Relaxed surfaces of InCu7Pd24S14 (Cm)

Miller indices refer to the conventional cell with roughly a = 8.9 Å, b = 12.6 Å, c = 12.6 Å, beta = 90.0°. A slab's termination, or an adsorbate's site, needn't be the most stable one. Unless it was free, the lattice is the bulk crystal's, which may come from another functional.

A (001) slab with H added as an adsorbate (Cu7HInPd24S14), relaxed in RPBE with the first 30 atoms held:
47
Lattice="7.863 0 0 -2.6125 7.4163 0 0 0 25.6933" pbc="T T F"
S 2.762 0.053 5.733
S -0.868 2.623 5.733
S 2.509 3.544 5.795
Cu 1.163 1.643 5.945
Pd 4.725 3.069 6.024
Pd 1.324 5.476 6.024
Cu 6.825 0.945 7.202
Cu -1.377 6.751 7.202
Pd 4.037 0.913 7.51
Pd -0.48 4.111 7.51
S 4.421 6.245 7.988
Pd 2.185 3.087 8.086
Pd 4.79 4.022 8.671
Pd 2.202 5.854 8.671
S 5.259 1.855 9.204
S 0.002 5.577 9.204
Pd 2.161 0.359 9.694
Pd -0.379 2.158 9.694
Pd 4.784 6.758 10.239
S 1.84 2.599 10.409
Pd 4.776 0.292 10.808
Pd -1.311 4.601 10.808
Cu 3.227 4.558 10.887
Cu 3.237 1.967 12.341
Cu 0.78 3.707 12.341
Pd 6.545 1.881 12.361
S 4.996 3.69 12.357
S 1.82 5.938 12.357
Pd -0.4 6.798 12.361
S 5.238 7.399 12.401
Cu 3.193 4.51 13.892
Pd 4.784 0.286 13.989
Pd -1.32 4.607 13.989
S 1.812 2.56 14.157
Pd 4.729 6.68 14.508
Pd 2.099 0.281 14.961
Pd -0.433 2.073 14.961
S 5.267 1.762 15.729
S -0.088 5.553 15.729
Pd 4.826 3.953 16.148
Pd 2.125 5.865 16.148
Pd 2.258 3.19 16.51
S 4.359 6.156 16.77
Pd 3.658 0.893 17.134
Pd -0.373 3.747 17.134
In 0.719 1.016 17.356
H 2.532 3.577 17.994
